Relaxed structures: amorphous SiO2/HfO2 with an oxide layer of 50% Ag and 50% La

Each slab has the added oxide between SiO2 below and HfO2 above. Learned potentials melted, quenched and relaxed it. DFT then relaxed only its middle, for up to 12 steps.

A slab (Ag4Hf24La4O104Si24), relaxed in r2SCAN:
160
Lattice="10.5 0 0 0 10.5 0 0 0 29" pbc="T T F"
O 3.003 5.303 5.166
O 2.218 7.992 5.199
O 0.328 6.162 5.399
O 0.389 10.054 5.436
O 3.007 0.001 5.729
O 3.948 2.685 5.72
Si 1.937 6.441 5.704
O 8.006 0.011 5.857
O 5.602 4.932 5.946
O 9.13 8.247 5.925
Si 4.059 4.326 6.012
Si 1.809 9.397 5.962
O 8.254 5.712 6.164
Si 9.46 9.825 6.22
Si 9.542 6.713 6.277
Si 3.913 1.186 6.439
O 5.473 0.71 6.595
Si 6.841 5.403 6.944
Si 6.946 0.243 7.101
O 2.064 6.485 7.329
O 3.537 4.511 7.493
O 1.465 8.93 7.524
O 9.767 10.467 7.71
O 6.519 6.773 7.767
O 10.076 6.903 7.804
O 3.166 1.264 7.884
O 7.048 4.171 7.999
O 6.835 9.361 7.971
O 7.665 1.368 8.052
Si 1.074 7.456 8.165
Si 9.141 1.09 8.726
Si 6.793 7.977 8.826
O 10.055 2.446 8.962
Si 3.353 4.31 9.105
Si 2.967 0.774 9.401
O 2.236 3.212 9.434
Si 6.46 3.999 9.537
O 3.355 9.671 9.473
O 4.862 3.943 9.577
O 1.175 7.441 9.748
O 5.38 7.943 9.656
O 1.428 0.974 9.793
O 8.041 7.825 9.803
O 2.961 5.62 9.992
Si 0.758 2.647 10.076
O 9.001 0.439 10.215
O 7.01 2.701 10.342
La 9.551 6.006 10.332
O 3.929 1.428 10.544
O 7.011 5.271 10.451
Si 4.309 8.792 10.464
O 0.274 4.175 10.584
Si 2.206 6.704 10.91
Ag 1.01 9.514 11.004
O 3.284 7.838 11.303
O 5.08 9.803 11.467
O 0.226 1.967 11.597
Si 9.51 0.86 11.729
Si 4.485 0.767 11.918
Si 7.012 2.492 11.97
O 1.067 6.414 11.98
Si 7.048 5.485 12.13
Ag 7.517 8.979 12.094
O 8.284 1.652 12.437
O 8.486 6.171 12.405
O 5.681 1.722 12.472
O 9.919 10.022 12.52
O 7.009 3.952 12.643
O 5.827 6.423 12.624
Ag 0.749 3.74 12.947
O 3.501 0.623 13.156
Ag 1.486 10.351 13.651
O 6.738 9.871 14.015
La 10.332 6.879 14.082
Si 5.287 6.374 14.199
O 3.773 5.881 14.318
O 1.816 8.025 14.391
O 1.138 4.779 14.829
O 6.18 5.168 14.795
O 5.587 7.745 15.02
La 4.772 1.089 15.144
O 3.538 2.925 15.273
Si 6.793 8.874 15.258
O 8.84 5.054 15.486
O 8.18 8.029 15.538
Hf 3.162 4.708 15.833
O 6.837 2.345 15.859
O 0.578 9.944 15.858
O 10.112 2.124 15.999
Hf 1.952 8.326 16.229
Hf 10.442 4.076 16.279
Hf 6.949 4.367 16.337
O 0.249 7.145 16.45
O 6.423 9.862 16.573
Si 0.114 0.729 16.706
O 3.446 9.726 16.753
O 3.284 6.775 16.977
O 4.924 4.489 17.201
Hf 8.789 6.896 17.155
O 1.681 4.478 17.348
Hf 7.339 1.191 17.428
O 6.864 6.168 17.402
O 9.264 0.293 17.627
O 1.403 1.12 17.575
O 9.377 4.98 17.836
O 5.383 1.334 17.922
Hf 4.841 6.425 18.183
O 7.715 2.956 18.3
Hf 4.615 9.987 18.304
O 8.902 8.059 18.677
O 5.226 8.219 18.779
O 0.373 3 19.438
O 3.052 2.983 19.41
Hf 1.832 4.585 19.351
Hf 1.781 1.422 19.455
La 5.38 3.239 19.523
Hf 9.003 9.782 19.488
O 7.307 0.242 19.566
Hf 9.023 4.09 19.59
O 3.741 5.506 19.682
O 3.47 0.222 19.777
O 0.224 0.137 19.975
O 7.202 4.892 19.983
O 0.117 5.448 19.983
O 1.911 1.744 21.58
O 5.408 1.745 21.576
O 8.909 1.746 21.577
O 1.911 6.992 21.563
O 5.415 6.995 21.562
O 8.918 6.992 21.561
O 1.914 4.463 21.763
O 5.413 4.466 21.755
O 8.913 4.465 21.761
O 1.912 9.717 21.767
O 5.411 9.719 21.771
O 8.914 9.719 21.765
Hf 0.164 5.58 22.043
Hf 3.663 5.582 22.042
Hf 7.163 5.583 22.041
Hf 0.163 0.333 22.059
Hf 3.662 0.334 22.063
Hf 7.163 0.334 22.06
Hf 8.915 8.242 23.148
Hf 1.913 2.998 23.161
Hf 5.412 3.001 23.156
Hf 8.911 2.999 23.159
Hf 1.912 8.241 23.151
Hf 5.413 8.243 23.152
O 0.158 1.699 23.534
O 3.664 1.702 23.537
O 7.16 1.704 23.532
O 0.162 6.944 23.519
O 3.666 6.949 23.514
O 7.165 6.95 23.514
O 0.163 4.142 23.577
O 3.664 4.147 23.577
O 7.16 4.148 23.575
O 0.163 9.386 23.581
O 3.659 9.39 23.586
O 7.166 9.39 23.581

A slab (Ag4Hf24La4O104Si24), relaxed in r2SCAN:
160
Lattice="10.5 0 0 0 10.5 0 0 0 29" pbc="T T F"
O 5.545 3.432 5.323
O 0.218 3.483 5.318
O 7.656 1.917 5.392
O 2.867 2.865 5.357
O 0.972 0.906 5.455
O 0.403 8.743 5.512
O 8.999 10.304 5.512
O 10.279 6.094 5.629
O 8.203 4.44 5.728
Si 1.363 2.436 5.845
Si 7.058 3.302 5.94
O 2.228 7.192 6.041
Si 0.024 10.211 6.033
Si 9.795 4.607 6.079
Si 4.264 2.882 6.203
Si 7.805 0.562 6.257
Si 0.621 7.326 6.252
O 6.435 10.212 6.253
O 4.045 9.175 6.502
O 4.459 1.349 6.731
Si 5.028 10.358 7.035
Si 3.308 7.849 7.05
O 4.31 6.599 7.34
O 1.403 2.57 7.467
O 6.815 3.069 7.511
O 4.238 3.925 7.46
O 10.083 4.404 7.69
O 0.079 10.281 7.671
O 8.265 0.832 7.802
O 0.199 7.421 7.837
O 2.075 5.135 7.872
Si 3.682 5.298 8.094
Si 1.043 3.939 8.267
O 2.537 8.238 8.439
O 5.268 10.115 8.614
Si 9.358 0.05 8.723
Si 7.087 3.324 9.081
Si 1.016 7.971 9.093
O 6.894 4.885 9.418
O 7.765 9.334 9.474
O 8.609 3.03 9.559
O 4.145 5.555 9.617
O 10.154 8.921 9.66
O 1.148 3.676 9.822
Si 6.079 9.481 9.832
O 6.107 2.323 9.889
O 9.734 0.874 10.044
O 5.38 8.037 10.029
O 8.384 6.818 10.125
O 1.262 7.113 10.411
Si 8.756 8.338 10.464
Si 4.785 6.648 10.645
Si 9.094 2.185 10.848
Si 7.494 5.587 10.784
O 5.965 10.457 11.09
Si 6.245 1.57 11.345
Si 1.195 3.561 11.444
O 6.063 6.105 11.476
O 7.841 1.678 11.731
O 3.575 6.846 11.685
O 10.243 2.852 11.777
O 8.226 4.702 11.838
Si 1.966 6.617 11.808
O 2.299 2.538 11.983
O 1.479 5.081 11.998
O 8.618 8.689 11.963
O 5.223 2.14 12.389
Ag 1.241 0.514 12.801
O 1.598 7.651 12.978
Ag 5.17 5.079 13.44
Hf 3.572 2.295 13.625
Ag 7.818 4.521 13.949
O 9.999 0.153 13.966
La 8.842 8.934 14.263
O 3.588 3.971 14.467
Si 1.717 7.84 14.622
O 4.582 1 14.873
O 2.086 1.628 14.852
O 7.387 2.353 14.85
O 0.041 4.359 15.049
O 0.194 7.472 15.029
O 2.243 9.268 15.094
La 9.617 2.087 15.153
O 5.447 6.521 15.246
O 2.726 6.712 15.218
Hf 6.285 1.177 15.974
Hf 9.797 5.893 16.035
O 7.921 5.275 16.062
Si 4.064 6.53 16.121
O 7.97 10.447 16.068
Hf 3.183 0.22 16.238
La 2.038 3.745 16.414
O 8.482 7.74 16.392
Hf 6.721 6.758 16.885
O 3.836 5.208 17.018
O 5.017 10.184 16.962
O 10.391 2.208 17.347
O 4.548 7.573 17.267
O 2.873 1.79 17.371
O 5.981 2.287 17.49
O 0.388 5.42 17.557
Hf 8.466 9.478 17.768
O 10.394 9.078 17.905
O 6.829 8.459 18.245
O 6.236 5.579 18.323
O 2.866 9.697 18.463
Hf 4.878 9.069 18.783
O 8.119 0.638 18.882
O 2.665 4.232 19.073
Hf 4.336 5.569 19.068
O 2.473 6.928 19.121
Hf 9.732 2.011 19.155
O 8.13 3.203 19.338
Hf 1.203 8.856 19.342
Hf 6.509 2.135 19.366
Hf 1.09 5.514 19.443
La 2.897 1.913 19.612
Ag 8.077 5.517 19.636
O 5.162 0.389 19.823
O 0.402 0.342 19.896
O 5.111 3.61 19.914
O 4.941 7.341 19.936
O 0.193 3.647 19.956
O 0.022 7.223 19.96
O 1.408 1.996 21.577
O 6.657 1.995 21.575
O 1.41 5.497 21.578
O 6.66 5.497 21.577
O 1.409 8.996 21.577
O 6.659 8.995 21.578
O 4.13 1.994 21.771
O 9.381 1.994 21.771
O 4.13 5.492 21.772
O 9.381 5.493 21.773
O 4.131 8.991 21.773
O 9.38 8.993 21.773
Hf 5.244 0.243 22.06
Hf 10.494 0.243 22.059
Hf 5.244 3.743 22.06
Hf 10.496 3.742 22.061
Hf 5.245 7.243 22.062
Hf 10.495 7.244 22.061
Hf 2.659 1.992 23.161
Hf 7.908 1.991 23.161
Hf 2.659 5.491 23.163
Hf 7.909 5.491 23.162
Hf 2.659 8.99 23.162
Hf 7.909 8.991 23.161
O 1.363 0.245 23.534
O 6.612 0.247 23.533
O 1.362 3.745 23.535
O 6.613 3.745 23.532
O 1.362 7.247 23.537
O 6.612 7.246 23.536
O 3.804 0.241 23.583
O 9.054 0.241 23.583
O 3.805 3.741 23.586
O 9.055 3.741 23.585
O 3.803 7.239 23.585
O 9.053 7.241 23.584

A slab (Ag4Hf24La4O104Si24), relaxed in r2SCAN:
160
Lattice="10.5 0 0 0 10.5 0 0 0 29" pbc="T T F"
O 1.528 5.65 5.297
O 10.086 7.745 5.396
O 4.692 8.739 5.438
O 2.846 0.21 5.546
O 2.357 2.89 5.498
O 7.409 8.107 5.485
O 0.362 1.265 5.572
O 3.949 4.829 5.922
O 2.122 8.178 5.917
Si 0.961 7.053 5.979
O 8.904 10.155 5.966
Si 1.901 1.433 6.06
Si 2.369 4.428 6.052
Si 8.849 8.543 6.118
Si 3.306 9.261 6.144
O 8.444 2.309 6.198
O 6.804 4.389 6.211
Si 5.981 8.136 6.248
Si 9.491 1.085 6.418
Si 5.364 5.053 6.692
O 5.612 6.641 6.731
Si 8.04 3.655 7.021
O 9.398 4.539 7.273
O 1.598 4.3 7.508
O 0.579 6.617 7.496
O 6.166 9.104 7.556
O 1.927 1.31 7.693
O 8.875 8.168 7.692
O 3.611 9.394 7.744
O 9.86 1.13 8.005
Si 0.256 5.11 8.011
O 5.057 4.369 8.123
O 7.438 3.297 8.498
Si 4.966 9.235 8.635
O 7.25 5.91 8.741
Si 0.757 1.27 8.81
Si 8.59 6.903 8.884
Si 6.455 4.487 9.055
O 9.799 5.827 9.259
O 4.94 7.843 9.491
O 0.66 2.718 9.58
O 5.145 10.437 9.706
O 1.118 0.144 9.884
O 1.627 5.181 9.973
O 1.246 8.011 10.013
O 8.265 7.687 10.259
O 6.06 4.25 10.595
Si 1.238 3.72 10.682
Si 1.76 6.655 10.729
Si 0.886 9.382 10.852
Si 4.709 7.527 11.062
O 3.292 6.785 11.18
O 7.243 9.923 11.182
O 9.832 9.428 11.333
Si 5.652 10.255 11.263
O 2.546 3.118 11.421
Si 8.341 8.771 11.44
O 0.105 4.043 11.806
O 5.783 6.545 11.762
O 4.836 8.939 11.839
Si 5.841 4.954 12.054
O 0.907 6.538 12.104
O 5.341 0.931 12.273
O 1.657 9.383 12.255
O 4.41 4.493 12.716
Ag 6.637 2.431 12.838
Ag 3.005 0.384 12.916
Si 3.089 3.567 12.906
Si 0.515 5.167 12.933
O 8.285 8.247 12.972
O 7.006 4.549 13.085
O 1.9 4.521 13.546
O 3.325 2.327 13.882
O 9.914 5.723 13.894
La 0.068 8.383 13.883
Ag 7.15 9.357 14.412
O 1.853 7.039 15.105
La 8.04 5.24 15.19
Ag 3.451 5.43 15.4
O 10.199 10.086 15.508
La 4.798 1.786 15.824
La 1.011 1.804 15.93
O 6.161 10.305 15.941
O 2.832 0.356 16.137
O 9.76 3.936 16.061
O 6.52 3.8 16.211
O 9.972 7.415 16.157
O 2.658 3.437 16.344
Si 1.03 7.045 16.458
Hf 9.717 9.334 17.325
O 1.414 8.307 17.44
O 7.903 8.281 17.498
O 1.157 5.822 17.591
O 8.053 5.631 17.718
O 4.54 8.434 17.68
O 8.243 0.243 17.858
O 0.891 0.294 17.9
O 4.682 0.481 17.916
O 4.667 3.076 17.918
O 4.57 5.569 17.911
Hf 6.343 9.59 17.854
Hf 2.955 9.752 17.862
Hf 9.829 4.446 17.951
Hf 2.946 4.201 18.179
Hf 6.413 4.234 18.203
O 0.812 3.11 18.277
O 8.433 3.175 18.487
Hf 8.069 7.044 19.234
O 9.901 8.164 19.167
Hf 4.583 7.063 19.301
Hf 8.026 1.478 19.428
Hf 1.157 7.08 19.441
Hf 1.185 1.528 19.463
Hf 4.648 1.732 19.469
O 6.342 8.117 19.463
O 2.829 8.172 19.549
O 2.892 2.82 19.647
O 6.356 2.799 19.677
O 2.852 0.306 19.753
O 6.36 0.27 19.804
O 2.72 5.609 19.807
O 6.413 5.621 19.812
O 9.912 5.623 19.772
O 9.858 0.757 19.969
O 1.101 1.54 21.514
O 4.602 1.538 21.516
O 8.104 1.541 21.515
O 1.104 6.788 21.513
O 4.603 6.788 21.511
O 8.102 6.791 21.513
O 1.107 4.262 21.71
O 4.605 4.262 21.71
O 8.105 4.263 21.709
O 1.109 9.513 21.711
O 4.605 9.512 21.711
O 8.105 9.514 21.71
Hf 2.858 0.127 22.001
Hf 6.355 0.127 22
Hf 9.857 0.127 21.998
Hf 2.856 5.377 21.997
Hf 6.355 5.377 21.997
Hf 9.856 5.377 21.996
Hf 1.105 2.79 23.099
Hf 4.605 2.792 23.1
Hf 8.106 2.792 23.098
Hf 1.106 8.04 23.098
Hf 4.605 8.039 23.098
Hf 8.104 8.041 23.097
O 2.853 1.499 23.47
O 6.355 1.498 23.47
O 9.855 1.495 23.471
O 2.856 3.94 23.527
O 6.356 3.939 23.524
O 9.855 3.936 23.521
O 2.857 6.748 23.467
O 6.353 6.747 23.468
O 9.854 6.745 23.468
O 2.856 9.189 23.529
O 6.355 9.188 23.526
O 9.856 9.185 23.521

A slab (Ag4Hf24La4O104Si24), relaxed in r2SCAN:
160
Lattice="10.5 0 0 0 10.5 0 0 0 29" pbc="T T F"
O 2.196 9.582 5.251
O 3.457 1.497 5.39
O 4.907 9.695 5.409
O 2.229 6.995 5.536
O 3.56 4.339 5.633
O 10.252 8.343 5.766
Si 3.481 10.419 5.821
Si 1.383 8.343 5.97
O 7.583 8.795 6.021
Si 3.714 2.834 6.32
Si 2.72 5.62 6.3
O 10.402 2.577 6.531
Si 6.082 9.27 6.486
O 9.355 0.16 6.606
O 1.267 4.969 6.62
Si 9.071 9.065 6.677
O 5.261 2.635 6.84
O 6.335 0.138 7.301
Si 0.986 3.529 7.294
O 5.471 8.047 7.35
Si 9.438 1.567 7.387
O 2.467 2.821 7.417
O 7.912 2.169 7.539
O 3.667 6.087 7.546
O 3.37 10.364 7.461
O 1.453 8.596 7.576
Si 6.341 1.71 7.656
O 9.073 8.654 8.265
Si 4.519 7.212 8.358
Si 2.511 9.425 8.479
O 0.241 3.894 8.668
O 10.253 1.353 8.781
O 9.43 6.233 9.006
O 3.45 8.221 9.069
O 5.877 1.752 9.18
Si 8.755 7.625 9.441
O 1.776 10.313 9.559
Si 10.393 5.103 9.725
O 5.147 6.563 9.707
O 7.197 7.872 9.698
Si 0.575 0.762 10.068
O 1.174 5.932 10.339
Si 6.259 2.207 10.661
O 7.783 2.73 10.704
Si 5.944 7.646 10.676
O 9.333 7.866 10.922
O 5.18 9.067 10.892
O 10.042 10.346 10.903
O 9.687 4.377 10.976
O 1.293 1.69 11.227
O 5.198 3.258 11.164
O 3.709 0.762 11.503
O 6.319 0.808 11.571
Si 8.587 3.575 11.831
Si 1.473 6.67 11.775
O 1.145 8.303 11.805
Si 10.148 8.974 11.755
Si 4.998 10.359 11.824
O 6.191 6.965 12.081
O 2.984 6.473 12.297
Si 2.471 1.432 12.356
La 4.961 5.015 12.402
O 7.617 4.585 12.687
O 0.369 6.039 12.823
O 9.052 2.6 13.058
O 2.813 2.813 13.163
O 9.403 9.236 13.158
Ag 8.124 7.108 13.29
O 5.123 10.002 13.413
O 2.276 0.307 13.557
La 7.635 0.462 13.755
O 6.507 2.397 14.145
Si 0.495 5.719 14.409
Ag 3.007 7.393 14.358
Ag 0.787 9.312 14.546
Hf 7.933 3.656 14.58
O 1.956 5.134 14.681
O 4.655 4.663 14.779
Hf 3.785 10.348 14.932
O 9.769 4.843 15.009
Hf 3.015 3.491 15.068
O 7.304 5.71 15.11
O 0.361 7.15 15.216
O 7.689 8.689 15.434
O 8.576 1.709 15.545
O 3.609 1.62 15.659
O 2.938 8.918 16.027
O 5.51 10.076 16.238
Hf 5.728 5.41 16.297
La 9.035 6.782 16.426
Si 6.435 8.773 16.417
O 5.469 7.455 16.549
O 1.735 3.287 16.635
O 6.896 3.734 16.705
Ag 5.361 2.13 16.882
Si 8.869 1.592 17.093
O 9.76 0.305 17.444
O 4.058 4.875 17.386
O 9.432 3.007 17.606
O 7.169 8.815 17.981
O 0.121 5.436 18.094
O 7.239 5.794 18.131
O 7.542 1.568 18.175
Hf 0.782 3.491 18.205
La 3.433 8.33 18.238
O 0.533 8.371 18.473
Hf 7.422 3.836 18.722
O 4.75 1.007 18.942
O 1.28 1.497 18.862
Hf 0.209 10.227 19.092
Hf 3.876 5.125 19.293
Hf 6.993 10.493 19.288
O 2.382 6.549 19.364
O 5.059 6.724 19.352
Hf 0.314 6.677 19.547
Hf 6.962 7.303 19.496
Hf 3.112 1.357 19.807
O 2.337 3.657 19.759
O 5.607 3.95 19.79
O 8.9 7.108 19.824
O 2.233 9.87 19.792
O 8.944 3.952 19.919
O 5.658 9.139 19.909
O 8.839 9.845 19.851
O 0.247 0.172 21.457
O 3.744 0.171 21.456
O 7.246 0.171 21.458
O 0.248 5.424 21.474
O 3.747 5.422 21.476
O 7.249 5.424 21.475
O 0.249 2.901 21.666
O 3.752 2.898 21.665
O 7.251 2.9 21.667
O 0.248 8.145 21.657
O 3.749 8.146 21.659
O 7.248 8.145 21.658
Hf 1.998 9.263 21.941
Hf 5.499 9.262 21.941
Hf 8.999 9.261 21.941
Hf 2.001 4.014 21.961
Hf 5.5 4.014 21.962
Hf 8.999 4.016 21.961
Hf 0.249 1.426 23.044
Hf 3.75 1.424 23.044
Hf 7.25 1.426 23.046
Hf 0.248 6.682 23.054
Hf 3.748 6.683 23.055
Hf 7.248 6.682 23.055
O 2 0.137 23.409
O 5.497 0.137 23.408
O 9.002 0.135 23.409
O 1.996 5.39 23.43
O 5.498 5.391 23.429
O 8.997 5.39 23.43
O 2 2.576 23.481
O 5.502 2.575 23.483
O 9 2.574 23.483
O 1.997 7.832 23.474
O 5.498 7.832 23.476
O 8.998 7.831 23.476

A slab (Ag4Hf24La4O104Si24), relaxed in r2SCAN:
160
Lattice="10.5 0 0 0 10.5 0 0 0 29" pbc="T T F"
O 2.8 1.732 5.149
O 3.78 4.45 5.243
O 2.109 9.531 5.382
O 5.702 6.305 5.498
O 2.849 6.98 5.575
Si 3.501 2.99 5.932
Si 4.111 5.93 5.894
O 8.087 7.658 5.968
Si 2.239 0.499 6.08
Si 1.842 8.138 6.224
O 0.204 7.961 6.28
O 4.866 2.257 6.422
O 8.111 5.045 6.37
Si 7.133 6.383 6.37
O 0.777 1.049 6.507
O 9.102 10.183 6.485
Si 9.228 8.556 6.737
O 8.94 2.442 6.795
Si 9.775 1.052 7.094
O 2.535 3.349 7.197
O 3.264 0.193 7.362
Si 8.142 3.76 7.396
O 4.159 5.885 7.517
O 6.579 3.515 7.673
O 2.259 8.384 7.793
Si 5.511 2.351 7.896
O 6.653 6.576 7.912
O 4.837 8.443 7.926
O 8.918 8.432 8.328
Si 3.508 9.333 8.255
Si 5.133 6.892 8.361
O 6.283 1.079 8.542
O 9.939 0.973 8.714
Si 2.794 3.078 8.766
O 8.663 4.085 8.906
O 4.367 2.756 8.965
O 1.84 1.877 9.241
Si 0.65 0.952 9.764
O 2.473 4.256 9.847
O 3.695 9.674 9.819
O 4.987 6.533 9.919
Si 8.518 8.58 9.901
O 1.195 9.964 9.892
O 7.723 10.019 9.938
Si 6.847 0.786 10.007
O 7.298 7.616 10.339
Si 8.659 4.715 10.393
O 9.606 5.96 10.573
O 7.078 5.048 10.796
Si 6.312 6.48 10.846
Si 2.424 9.46 10.836
O 9.563 8.736 11.089
O 0.045 1.4 11.193
O 6.743 1.543 11.333
O 2.195 7.958 11.272
O 9.053 3.528 11.424
Si 2.611 4.111 11.493
O 3.717 3.068 11.924
Si 10.312 2.749 12.09
O 1.095 3.736 12.082
La 0.354 7.039 12.149
O 2.583 10.412 12.136
O 2.838 5.579 12.153
Ag 5.975 3.462 12.428
O 5.785 6.734 12.368
La 8.959 10.318 13.162
O 9.863 2.159 13.501
O 7.839 8.182 13.494
O 0.602 9.215 13.463
Ag 4.103 1.835 13.624
Si 2.147 9.751 13.595
Hf 3.622 6.59 13.658
Si 6.77 7.039 13.736
O 3.34 8.625 13.856
Ag 8.362 3.57 14.231
O 7.225 5.563 14.267
O 1.651 6.575 14.458
O 2.274 0.43 14.684
O 5.484 7.309 14.714
O 4.058 5.054 14.838
O 7.793 0.739 14.972
O 5.187 0.746 15.15
O 6.405 3.137 15.439
Si 6.528 1.508 15.718
Si 1.072 7.404 15.802
Hf 5.856 5.221 15.882
O 9.955 7.323 15.88
La 1.826 4.224 16.041
O 1.873 8.762 16.028
La 4.522 9.229 16.054
Ag 8.436 9.364 16.441
Hf 1.517 0.344 16.61
O 1.314 2.243 16.553
O 7.338 6.636 16.887
O 1.501 6.418 17.032
O 4.599 6.665 17.047
O 6.607 1.165 17.317
O 10.356 10.235 17.495
O 3.22 0 17.587
O 10.04 4.539 17.597
Hf 9.167 6.354 17.597
O 6.21 4.683 17.741
O 3.108 4.538 17.886
O 6.471 8.942 18.046
Hf 5.922 6.923 18.476
Hf 2.758 6.581 18.601
O 9.398 7.81 18.811
Hf 6.753 0.142 19.009
O 4.221 7.978 19.087
O 1.667 8.253 19.095
O 8.12 2.663 19.357
Hf 9.805 3.703 19.416
Hf 10.331 9.46 19.358
O 1.115 2.815 19.473
Hf 6.454 3.822 19.489
Hf 3.174 9.678 19.46
O 4.794 2.816 19.573
Hf 2.899 3.573 19.595
O 8.432 5.35 19.651
O 8.568 10.49 19.828
O 4.966 0.146 19.893
O 1.468 0.173 19.921
O 1.781 5.454 19.907
O 5.158 5.631 19.884
O 3.226 4.257 21.526
O 6.725 4.256 21.529
O 10.225 4.258 21.53
O 3.226 9.505 21.527
O 6.725 9.506 21.528
O 10.224 9.508 21.526
O 3.226 1.533 21.723
O 6.726 1.534 21.725
O 10.225 1.534 21.724
O 3.226 6.784 21.725
O 6.727 6.783 21.724
O 10.227 6.785 21.721
Hf 1.475 0.421 22.009
Hf 4.976 0.42 22.012
Hf 8.474 0.422 22.011
Hf 1.475 5.671 22.012
Hf 4.976 5.671 22.012
Hf 8.476 5.671 22.012
Hf 3.226 3.007 23.11
Hf 6.726 3.008 23.112
Hf 10.226 3.007 23.112
Hf 3.226 8.257 23.112
Hf 6.727 8.256 23.111
Hf 10.226 8.256 23.11
O 1.475 1.86 23.535
O 4.976 1.861 23.536
O 8.476 1.862 23.537
O 1.479 4.301 23.484
O 4.972 4.302 23.485
O 8.472 4.303 23.486
O 1.475 7.111 23.537
O 4.976 7.111 23.536
O 8.478 7.11 23.537
O 1.474 9.552 23.483
O 4.975 9.551 23.485
O 8.474 9.551 23.484

A slab (Ag4Hf24La4O104Si24), relaxed in r2SCAN:
160
Lattice="10.5 0 0 0 10.5 0 0 0 29" pbc="T T F"
O 2.996 5.014 5.047
O 5.366 3.873 5.448
O 5.246 6.572 5.388
Si 4.455 5.193 5.75
O 0.257 4.085 6.012
O 7.318 8.254 5.983
Si 1.819 4.564 6.115
O 7.016 1.911 6.187
O 10.146 8.079 6.337
Si 5.887 7.631 6.473
O 3.101 0.407 6.568
O 2.465 3.141 6.636
Si 5.922 2.995 6.708
O 4.772 8.794 6.726
O 1.563 6.036 6.778
Si 8.675 8.676 6.82
O 8.685 10.321 6.869
Si 8.118 1.306 7.221
Si 0.922 7.451 7.217
O 2.119 8.527 7.154
Si 3.167 1.871 7.316
O 9.255 2.443 7.332
Si 3.418 9.474 7.301
O 4.248 5.209 7.408
O 4.739 2.2 7.464
Si 10.026 3.853 7.465
O 6.521 4.073 7.799
O 6.17 6.789 7.846
O 9.201 5.213 7.866
O 8.483 7.932 8.246
Si 5.619 5.339 8.318
O 7.323 1.287 8.636
O 0.644 3.569 8.619
O 0.328 7.123 8.711
O 2.486 1.594 8.772
Si 9.276 6.598 8.764
O 3.622 9.763 8.904
Si 2.735 0.331 9.77
O 5.212 5.14 9.856
O 2.841 3.995 10.002
Si 1.249 3.75 10.095
Si 7.683 1.539 10.203
O 8.92 6.327 10.329
O 1.224 10.466 10.275
O 9.175 0.967 10.577
O 7.585 3.123 10.64
Si 4.197 4.275 10.805
O 0.622 5.037 10.813
O 6.449 0.776 10.921
O 3.679 0.641 11.039
O 0.869 2.467 10.993
Si 0.23 0.977 11.134
O 4.897 2.887 11.293
Si 9.854 5.714 11.539
Si 5.061 1.288 11.579
Si 7.473 3.919 12.062
O 3.862 5.121 12.147
O 8.967 4.522 12.278
O 6.421 5.145 12.371
O 0.351 0.608 12.686
O 10.306 6.535 12.812
O 5.226 0.821 13.098
O 7.156 2.843 13.233
Si 5.016 5.4 13.257
Ag 0.796 8.236 13.464
O 4.804 6.788 14.015
Ag 9.253 10.103 13.988
O 5.045 4.171 14.396
Ag 6.693 7.577 14.371
Hf 1.405 1.129 14.516
O 1.857 9.751 14.491
O 3.425 1.775 14.609
Si 4.858 0.938 14.659
O 10.211 2.236 14.672
Si 6.509 3.369 14.653
La 10.091 4.611 14.725
O 8.589 8.182 14.787
O 1.997 4.523 14.978
O 7.518 4.388 15.322
O 5.933 2.006 15.384
O 4.916 10.02 15.376
La 3.187 8.348 15.817
Hf 3.143 3.449 16.032
Ag 8.863 1.481 16.059
O 10.115 6.354 16.177
Si 9.327 7.8 16.218
O 1.731 2.012 16.366
O 10.398 9.002 16.404
O 8.034 7.689 17.277
La 6.374 5.713 17.45
O 4.727 3.773 17.518
O 2.641 10.054 17.505
O 4.766 7.538 17.561
La 6.221 9.449 17.585
O 7.65 0.871 17.673
O 2.149 7.384 17.681
O 10.172 4.033 17.839
O 2.227 4.156 17.752
O 7.457 3.8 17.89
O 4.915 0.793 17.982
O 10.448 0.62 18.065
Hf 0.891 2.407 18.215
Hf 0.887 9.242 18.244
Hf 0.856 5.786 18.276
Hf 6.223 2.296 18.363
O 10.309 7.504 18.45
Hf 3.509 0.263 19.342
Hf 3.582 7.473 19.349
Hf 8.836 0.575 19.446
O 2.481 2.119 19.36
Hf 8.75 4.042 19.449
Hf 3.622 4.084 19.413
O 7.695 5.897 19.37
O 7.65 9.358 19.445
Hf 8.677 7.638 19.515
O 4.877 5.721 19.719
O 2.349 5.771 19.667
O 7.624 2.228 19.849
O 2.304 9.115 19.78
O 4.863 9.209 19.775
O 10.155 2.372 19.884
O 4.973 2.538 19.929
O 10.189 5.557 19.931
O 10.122 9.424 19.937
O 8.996 0.544 21.54
O 3.747 4.023 21.549
O 8.997 4.022 21.542
O 3.759 7.533 21.546
O 9.01 7.533 21.537
O 3.745 0.544 21.551
O 1.027 0.535 21.747
O 6.274 0.535 21.746
O 1.027 4.028 21.747
O 6.276 4.028 21.746
O 1.037 7.531 21.737
O 6.285 7.532 21.734
Hf 5.158 2.282 22.037
Hf 10.41 2.281 22.03
Hf 5.171 5.781 22.028
Hf 10.423 5.779 22.024
Hf 5.17 9.282 22.03
Hf 10.423 9.282 22.022
Hf 2.5 0.532 23.138
Hf 7.753 0.533 23.129
Hf 2.502 4.028 23.137
Hf 7.753 4.028 23.13
Hf 2.508 7.53 23.131
Hf 7.76 7.531 23.122
O 3.796 2.284 23.519
O 9.047 2.283 23.509
O 3.804 5.78 23.501
O 9.055 5.78 23.492
O 3.804 9.284 23.502
O 9.055 9.284 23.491
O 1.353 2.281 23.56
O 6.605 2.283 23.559
O 1.363 5.784 23.555
O 6.615 5.786 23.55
O 1.363 9.278 23.553
O 6.616 9.279 23.552
